Relaxed surfaces of CaO3 (Aea2)

Miller indices refer to the conventional cell with roughly a = 5.6 Å, b = 6.0 Å, c = 5.6 Å. A slab's termination, or an adsorbate's site, needn't be the most stable one. Unless it was free, the lattice is the bulk crystal's, which may come from another functional.

A (100) slab (8 Ca and 24 O atoms), relaxed in r2SCAN with the first 10 atoms held:
32
Lattice="4.1353 0 0 -0.3343 4.1217 0 0 0 36.3101" pbc="T T F"
O 3.023 1.964 14.659
O 0.788 4.025 15.995
Ca 1.905 2.066 16.741
O 3.684 3.995 16.741
O 3.948 1.111 17.487
O 1.713 3.172 18.823
Ca 0.005 0.005 19.569
O 1.784 1.934 19.569
O 3.023 1.964 20.316
O 0.788 4.025 21.651
O 1.724 3.297 7.586
O 1.782 2.008 8.211
Ca -0.312 4.117 8.324
O 3.032 1.966 8.974
O 0.781 4.024 10.363
Ca 1.914 2.068 11.069
O 3.677 4.006 11.11
O 3.947 1.13 11.839
O 1.716 3.168 13.159
Ca 0.008 0.004 13.912
O 1.785 1.934 13.911
Ca 1.908 2.065 22.398
O 3.686 3.994 22.399
O 3.951 1.107 23.151
O 1.712 3.191 24.472
Ca 0.014 0.007 25.241
O 1.777 1.945 25.2
O 3.016 1.963 25.947
O 0.797 4.027 27.336
Ca 1.923 2.056 27.986
O 3.682 4.069 28.099
O 3.959 1.236 28.724
